Relaxed surfaces of LiMg2SbP (P21)

Miller indices refer to the conventional cell with roughly a = 9.9 Å, b = 4.5 Å, c = 10.4 Å, beta = 112.5°. A slab's termination, or an adsorbate's site, needn't be the most stable one. Unless it was free, the lattice is the bulk crystal's, which may come from another functional.

A (10-2) slab (12 Li, 24 Mg, 12 P and 12 Sb atoms), relaxed in r2SCAN+rVV10 with the first 26 atoms held:
60
Lattice="4.5165 0 0 0 18.4753 0 0 0 29.6176" pbc="T T F"
P 0.793 4.695 11.434
Mg 0.006 17.197 11.673
Li 0.912 7.255 12.188
Li 3.17 12.852 12.295
Mg 2.264 2.91 12.809
P 3.051 15.412 13.049
Sb 1.048 11.611 13.468
Sb 0.021 0.864 13.609
Mg 3.612 9.613 13.644
Li 2.279 17.76 13.677
Mg 0.827 14.458 13.899
Mg 0.221 4.995 14.042
P 0.231 7.517 14.626
P 2.489 4.167 14.992
Mg 2.479 6.689 15.576
Mg 3.085 15.702 15.718
Li 0.021 12.4 15.941
Mg 1.354 2.071 15.974
Sb 2.28 10.82 16.009
Sb 3.306 0.073 16.149
P 0.793 14.748 16.569
Mg 0.006 8.775 16.808
Li 0.912 17.308 17.323
Li 3.17 4.43 17.43
Mg 2.264 12.963 17.945
P 3.051 6.99 18.184
Li 3.317 2.744 7.396
Li 2.517 7.316 7.719
P 3.209 5.06 7.983
Sb 1.201 1.24 8.132
Sb 0.199 9.08 8.097
Mg 2.523 10.661 8.325
Mg 3.592 18.042 8.572
Mg 0.964 4.334 8.663
Mg 0.039 13.44 9.218
P 0.077 15.9 9.465
P 2.287 12.58 9.872
Mg 3.128 5.556 10.438
Mg 2.353 15.215 10.453
Li 0.008 2.361 10.653
Sb 3.469 8.559 10.692
Sb 2.238 0.753 10.839
Mg 1.25 10.374 10.963
Mg 3.508 1.311 18.654
Sb 4.496 10.932 18.778
Sb 1.211 3.125 18.926
Li 2.266 9.323 18.964
Mg 0.869 6.128 19.179
Mg 0.095 14.945 19.165
P 0.029 17.58 19.745
P 2.335 14.26 20.153
Mg 2.297 16.72 20.4
Mg 3.222 7.351 20.955
Mg 1.334 12.117 21.046
Mg 0.265 1.023 21.293
Sb 2.457 2.604 21.52
Sb 3.459 10.444 21.485
P 0.951 6.624 21.635
Li 0.259 4.369 21.899
Li 1.059 8.941 22.221

A (101) slab (8 Li, 16 Mg, 8 P and 8 Sb atoms), relaxed in r2SCAN+rVV10:
40
Lattice="4.5165 0 0 0 16.8355 0 0 0 27.2342" pbc="T T F"
Li 4.299 2.684 7.349
Li 3.333 15.793 8.377
Sb 2.053 3.55 8.599
Sb 1.255 0.734 8.726
Mg 0.184 12.533 9.394
P 2.424 13.669 9.387
Mg 4.362 4.637 10.129
Mg 3.042 9.084 10.16
P 0.756 10.193 10.434
Mg 3.632 1.513 10.499
Mg 1.475 15.552 10.945
P 3.14 6.71 11.177
Mg 2.299 12.327 11.574
Mg 0.873 7.778 11.767
P 0.049 3.185 12.207
Mg 2.311 4.402 12.492
Sb 3.496 16.386 12.686
Li 0.091 10.523 12.853
Sb 0.08 13.741 12.988
Li 1.036 1.175 13.374
Li 3.294 6.921 13.86
Sb 2.338 11.19 14.246
Li 2.349 14.408 14.381
Sb 1.237 8.546 14.548
Mg 0.053 3.694 14.742
P 2.307 4.911 15.027
Mg 3.132 0.318 15.467
Mg 0.041 12.604 15.661
P 0.882 1.386 16.057
Mg 3.733 9.38 16.289
Mg 1.374 6.583 16.736
P 3.014 14.739 16.8
Mg 2.104 3.459 17.105
Mg 0.783 15.848 17.075
P 0.165 11.262 17.848
Mg 2.442 12.398 17.841
Sb 3.513 7.362 18.508
Sb 4.312 4.546 18.635
Li 1.075 9.138 18.857
Li 2.04 5.412 19.885

A (010) slab (12 Li, 24 Mg, 12 P and 12 Sb atoms), relaxed in r2SCAN+rVV10 with the first 20 atoms held:
60
Lattice="9.8641 0 0 -3.9537 9.6179 0 0 0 26.9588" pbc="T T F"
Mg 6.395 3.234 11.676
Li 0.078 4.38 11.691
Sb 7.217 6.002 11.692
P 6.458 0.716 11.901
Mg 0.655 8.522 11.892
Mg 2.898 3.709 12.498
P 1.756 6.139 12.463
Li 3.549 8.115 12.582
Sb 0.691 1.859 12.718
Mg -2.848 8.65 13.024
Sb -1.306 3.616 13.95
Li 5.833 5.238 13.949
Mg -0.484 6.384 13.935
Mg 5.256 1.096 14.15
P -0.547 8.902 14.159
P 4.155 3.479 14.721
Li 2.361 1.503 14.84
Mg 3.012 5.909 14.756
Sb 5.219 7.759 14.976
Mg 8.758 0.968 15.282
Li 0.361 4.756 6.676
Mg 7.869 2.365 6.909
Sb 7.622 5.101 7.292
Sb 0.809 1.885 7.466
Li 3.857 7.741 7.828
Mg 1.107 8.431 7.834
P 6.843 0.427 7.888
P 1.929 6.12 7.993
Mg 2.684 3.777 8.232
Mg -2.77 8.919 8.608
Li 5.811 5.112 9.288
Sb -0.877 3.471 9.401
Mg -0.403 6.314 9.365
Mg 5.174 1.166 9.681
P -0.553 8.879 9.654
Mg 8.223 0.727 10.13
P 4.124 3.476 10.242
Li 2.234 1.577 10.312
Mg 3.034 5.97 10.289
Sb 5.307 7.7 10.303
Li -0.091 4.402 16.225
Mg 0.522 8.514 16.419
P 6.402 0.757 16.533
Sb 7.242 5.741 16.515
Mg 5.846 3.324 16.759
Mg 2.744 3.691 16.89
P 1.653 6.111 16.864
Li 3.432 8.025 17.061
Sb 0.599 1.915 17.354
Mg -3.176 8.363 17.832
Mg -0.417 6.427 18.381
Mg 8.104 0.804 18.528
Mg 4.814 1.084 18.502
P -0.792 8.881 18.595
Sb -1.301 3.699 18.68
P 4.229 3.492 18.898
Mg 3.173 5.827 18.931
Li 5.969 5.384 19.189
Li 2.275 1.567 19.474
Sb 4.648 7.993 19.761

A (11-1) slab (12 Li, 24 Mg, 12 P and 12 Sb atoms), relaxed in r2SCAN+rVV10 with the first 20 atoms held:
60
Lattice="10.8489 0 0 5.3739 9.9276 0 0 0 25.7914" pbc="T T F"
Sb 5.613 7.073 11.138
Mg 4.872 4.303 11.48
Mg 15.724 9.918 11.575
Mg 8.532 9.9 12.021
Mg 7.4 2.147 12.192
Mg 11.363 7.24 12.165
P 4.835 1.921 12.327
Li 8.091 5.783 12.639
Li 14.263 6.699 12.758
Sb 13.278 9.31 12.79
Li 10.736 2.923 13.069
P 12.416 4.996 13.197
P 1.121 0.728 13.44
P 9.295 7.834 13.56
Mg 2.806 2.672 13.729
Li 5.502 0.033 13.898
Mg 6.645 8.172 13.892
Sb 5.892 5.409 14.26
Sb 8.221 3.635 14.416
Mg 10.319 5.605 14.653
Sb 7.595 5.479 7.532
Mg 5.687 3.438 7.684
Sb 14.874 8.291 7.697
P 6.242 1.107 7.894
Mg 13.307 6.096 8.217
Mg 6.671 8.134 8.293
Mg 8.596 0.868 8.425
Li 10.099 4.857 8.398
Mg 10.615 8.908 8.451
Li 1.893 1.898 8.815
Li 5.115 5.893 8.815
P 3.491 3.938 9.104
P 8.351 9.554 9.467
P 11.305 6.746 9.587
Mg 4.666 1.606 9.826
Sb 10.197 2.543 10.023
Li 13.451 8.233 10.215
Sb 7.894 4.421 10.26
Mg 8.754 7.157 10.291
Mg 12.264 4.495 10.717
Mg 8.559 0.815 15.515
Sb 14.64 7.88 15.478
Mg 13.277 5.457 15.818
Mg 1.219 0.911 15.972
Mg 9.785 8.366 16.042
Mg 5.24 3.092 16.197
P 2.726 2.987 16.299
Li 6.169 6.965 16.477
Sb 6.066 0.502 16.716
P 10.871 6.118 17.03
P 7.623 8.78 17.196
Mg 11.292 3.626 17.306
Li 12.48 7.997 17.44
P 10.055 1.516 17.477
Li 3.561 0.964 17.697
Mg 8.513 6.474 17.893
Mg 5.267 9.121 18.079
Li 7.76 2.088 18.173
Sb 6.309 4.815 18.157
Sb 4.072 6.564 18.311

A (001) slab (8 Li, 16 Mg, 8 P and 8 Sb atoms), relaxed in r2SCAN+rVV10:
40
Lattice="4.5165 0 0 0 9.8641 0 0 0 32.6981" pbc="T T F"
Li 4.342 0.292 7.097
Sb 2.109 1.604 7.767
Mg 0.986 6.688 8.127
P 3.231 5.643 8.192
Mg 4.473 3.409 8.431
Sb 1.126 9.294 9.446
Li 3.22 7.506 10.045
Mg 3.547 1.128 10.489
Mg 2.514 4.572 10.499
P 0.256 3.353 10.951
P 2.437 6.508 12.236
Mg 1.312 8.819 12.447
Mg 0.197 5.269 12.656
Li 0.932 2.352 13.103
Sb 3.338 0.654 13.355
Mg 2.224 6.462 14.763
P 0.83 4.157 15.038
Sb 0.009 8.544 15.145
Mg 3.127 2.895 15.241
Li 2.271 0.074 15.909
Li 0.013 5.836 16.789
Mg 0.869 3.016 17.457
Sb 2.268 7.231 17.553
P 3.088 1.753 17.66
Mg 4.483 9.313 17.935
Sb 1.08 5.256 19.343
Li 3.19 3.558 19.595
Mg 2.455 0.641 20.042
Mg 3.57 6.955 20.251
P 0.179 9.266 20.462
P 2.514 2.557 21.747
Mg 0.256 1.338 22.199
Mg 1.289 4.782 22.209
Li 0.962 8.269 22.653
Sb 3.384 6.481 23.252
Mg 2.215 2.501 24.268
P 0.973 0.267 24.506
Mg 3.244 9.086 24.571
Sb 4.367 4.306 24.931
Li 2.084 5.618 25.601

A (10-1) slab (16 Li, 32 Mg, 16 P and 16 Sb atoms), relaxed in r2SCAN+rVV10 with the first 40 atoms held:
80
Lattice="9.0329 0 0 0 11.2888 0 0 0 31.1281" pbc="T T F"
Mg 0.827 10.801 12.031
Mg 5.344 10.801 12.031
Sb 3.306 4.179 12.174
Sb 7.822 4.179 12.174
Sb 1.048 8.07 12.942
Sb 5.564 8.07 12.942
Mg 3.085 1.447 13.085
Mg 7.602 1.447 13.085
Li 0.912 3.608 13.783
Li 5.428 3.608 13.783
Mg 3.612 6.37 14.007
Mg 8.128 6.37 14.007
P 0.793 0.985 14.276
P 5.309 0.985 14.276
Li 0.021 9.897 14.785
Li 4.537 9.897 14.785
Sb 2.28 8.521 15.564
Sb 6.796 8.521 15.564
P 0.231 4.951 15.835
P 4.747 4.951 15.835
Mg 2.264 0.021 16.313
Mg 6.781 0.021 16.313
Mg 0.221 2.439 16.462
Mg 4.738 2.439 16.462
Mg 2.479 4.645 17.058
Mg 6.996 4.645 17.058
Mg 0.006 7.063 17.207
Mg 4.523 7.063 17.207
P 2.489 2.133 17.685
P 7.005 2.133 17.685
Sb 0.021 9.852 17.956
Sb 4.538 9.852 17.956
Li 2.279 8.476 18.735
Li 6.795 8.476 18.735
P 3.051 6.099 19.244
P 7.567 6.099 19.244
Mg 1.354 0.714 19.513
Mg 5.87 0.714 19.513
Li 3.17 3.476 19.737
Li 7.686 3.476 19.737
Sb 7.353 2.189 7.087
P 0.561 9.891 7.219
P 4.903 10.015 7.316
Mg 7.229 9.42 7.66
Sb 0.704 3.138 8.391
Mg 0.492 7.747 8.446
Mg 4.889 7.799 8.448
Mg 2.711 9.866 8.484
Mg 0.025 0.372 8.814
Sb 5.295 3.25 8.81
Mg 2.991 4.814 8.933
Mg 5.337 0.359 9.127
Mg 7.66 4.808 9.182
P 7.183 7.192 9.257
P 2.678 7.171 9.474
Li 2.818 2.158 10.104
Li 7.509 2.292 10.239
P 3.116 11.183 10.826
P 7.552 11.255 10.884
Li 7.607 8.709 11.205
Mg 5.666 5.761 11.258
Mg 1.209 5.782 11.356
Li 3.181 8.683 11.412
Mg 0.829 5.784 20.437
Mg 5.35 5.652 20.471
Sb 3.321 10.307 20.64
Sb 7.908 10.312 20.64
Sb 0.948 2.985 21.19
Sb 5.468 2.867 21.512
Mg 7.661 7.425 21.622
Mg 3.136 7.454 21.605
Li 5.505 9.394 21.964
Mg 3.22 1.43 22.193
Mg 7.792 1.443 22.161
Li 0.948 9.525 22.362
P 0.882 7.062 22.607
P 5.393 7.075 22.578
Li 5.57 4.869 23.399
Li 1.036 4.83 23.533
Sb 0.973 1.904 23.858

A (10-1) slab (16 Li, 32 Mg, 16 P and 16 Sb atoms), relaxed in r2SCAN+rVV10 with the first 40 atoms held:
80
Lattice="9.0329 0 0 0 11.2888 0 0 0 31.1281" pbc="T T F"
Mg 0.827 10.801 12.031
Mg 5.344 10.801 12.031
Sb 3.306 4.179 12.174
Sb 7.822 4.179 12.174
Sb 1.048 8.07 12.942
Sb 5.564 8.07 12.942
Mg 3.085 1.447 13.085
Mg 7.602 1.447 13.085
Li 0.912 3.608 13.783
Li 5.428 3.608 13.783
Mg 3.612 6.37 14.007
Mg 8.128 6.37 14.007
P 0.793 0.985 14.276
P 5.309 0.985 14.276
Li 0.021 9.897 14.785
Li 4.537 9.897 14.785
Sb 2.28 8.521 15.564
Sb 6.796 8.521 15.564
P 0.231 4.951 15.835
P 4.747 4.951 15.835
Mg 2.264 0.021 16.313
Mg 6.781 0.021 16.313
Mg 0.221 2.439 16.462
Mg 4.738 2.439 16.462
Mg 2.479 4.645 17.058
Mg 6.996 4.645 17.058
Mg 0.006 7.063 17.207
Mg 4.523 7.063 17.207
P 2.489 2.133 17.685
P 7.005 2.133 17.685
Sb 0.021 9.852 17.956
Sb 4.538 9.852 17.956
Li 2.279 8.476 18.735
Li 6.795 8.476 18.735
P 3.051 6.099 19.244
P 7.567 6.099 19.244
Mg 1.354 0.714 19.513
Mg 5.87 0.714 19.513
Li 3.17 3.476 19.737
Li 7.686 3.476 19.737
Sb 7.318 2.251 7.069
P 0.548 9.892 7.204
P 4.889 10.026 7.316
Mg 7.213 9.39 7.595
Sb 0.712 3.134 8.376
Mg 0.485 7.771 8.458
Mg 4.87 7.822 8.464
Mg 2.693 9.912 8.48
Mg 8.977 0.39 8.753
Sb 5.275 3.263 8.849
Mg 2.971 4.824 8.844
Mg 5.363 0.373 9.116
Mg 7.665 4.814 9.148
P 7.172 7.194 9.243
P 2.665 7.162 9.476
Li 2.806 2.159 10.106
Li 7.521 2.307 10.245
P 3.118 11.179 10.838
P 7.552 11.264 10.881
Mg 5.659 5.74 11.236
Li 7.588 8.722 11.174
Mg 1.213 5.765 11.338
Li 3.172 8.69 11.393
Mg 5.351 5.649 20.476
Mg 0.83 5.77 20.452
Sb 3.316 10.294 20.643
Sb 7.901 10.289 20.638
Sb 0.946 2.971 21.187
Sb 5.465 2.854 21.511
Mg 3.131 7.444 21.622
Mg 7.663 7.421 21.627
Li 5.49 9.382 22.004
Mg 3.209 1.427 22.201
Mg 7.793 1.429 22.158
Li 0.918 9.513 22.42
P 0.88 7.05 22.627
P 5.395 7.066 22.586
Li 5.585 4.857 23.402
Li 1.04 4.808 23.53
Sb 0.962 1.887 23.865

A (100) slab (16 Li, 32 Mg, 16 P and 16 Sb atoms), relaxed in r2SCAN+rVV10 with the first 46 atoms held:
80
Lattice="9.0329 0 0 4.5165 10.3988 0 0 0 33.0545" pbc="T T F"
Mg 6.553 7.633 11.66
Mg 11.07 7.633 11.66
P 5.982 5.01 11.772
P 10.498 5.01 11.772
Mg 1.431 2.328 11.905
Mg 5.947 2.328 11.905
Mg 3.689 4.32 12.848
Mg 8.206 4.32 12.848
P 3.724 1.638 12.98
P 8.24 1.638 12.98
Mg 4.295 9.414 13.092
Mg 8.812 9.414 13.092
P 6.544 8.606 14.059
P 11.061 8.606 14.059
Li 5.863 6.156 14.183
Li 10.379 6.156 14.183
Mg 2.252 0.559 14.959
Mg 6.769 0.559 14.959
Li 4.496 2.627 15.201
Li 9.012 2.627 15.201
Sb 3.469 5.192 15.592
Sb 7.985 5.192 15.592
Mg 7.679 7.964 16.283
Mg 12.196 7.964 16.283
Sb 2.237 2.807 16.771
Sb 6.753 2.807 16.771
Sb 4.495 0.091 17.104
Sb 9.011 0.091 17.104
Mg 5.421 5.333 17.592
Mg 9.937 5.333 17.592
Sb 5.727 8.105 18.284
Sb 10.244 8.105 18.284
Li 2.237 0.271 18.675
Li 6.754 0.271 18.675
Mg 4.51 2.339 18.917
Mg 9.027 2.339 18.917
Li 3.605 7.141 19.693
Li 8.121 7.141 19.693
P 4.286 4.691 19.816
P 8.802 4.691 19.816
Mg 2.037 3.883 20.783
Mg 6.553 3.883 20.783
P 1.466 1.26 20.895
P 5.982 1.26 20.895
Mg 5.947 8.977 21.028
Mg 10.464 8.977 21.028
Sb 8.819 5.205 7.4
Sb 6.23 6.435 7.432
Sb 4.353 4.235 7.702
Mg 8.473 2.504 7.99
Mg 6.19 8.992 8.948
Sb 5.98 1.76 9.012
Sb 1.659 1.376 9.082
Li 2.006 4.083 9.323
Mg 10.784 9.44 9.296
Li 6.674 4.334 9.416
Mg 4.454 6.041 9.896
Mg 8.955 6.094 9.988
Li 3.811 0.701 10.514
P 4.058 8.519 10.483
Li 8.407 0.736 10.553
P 8.751 8.531 10.576
P 8.225 8.27 21.859
Mg 3.766 0.512 22.029
Mg 8.785 5.751 22.025
P 3.639 8.242 22.122
Mg 8.258 0.525 22.19
Mg 4.216 5.685 22.375
P 10.842 4.927 23.293
P 6.614 4.979 23.272
Li 1.742 2.19 23.459
Li 6.142 2.388 23.602
Mg 10.755 7.486 23.817
Mg 7.226 7.368 23.987
Mg 8.685 3.977 24.428
Sb 3.996 1.009 24.825
Sb 8.518 1.296 24.901
Sb 8.892 8.695 25.821
Li 1.723 0.09 25.929
Li 6.316 0.309 26.093
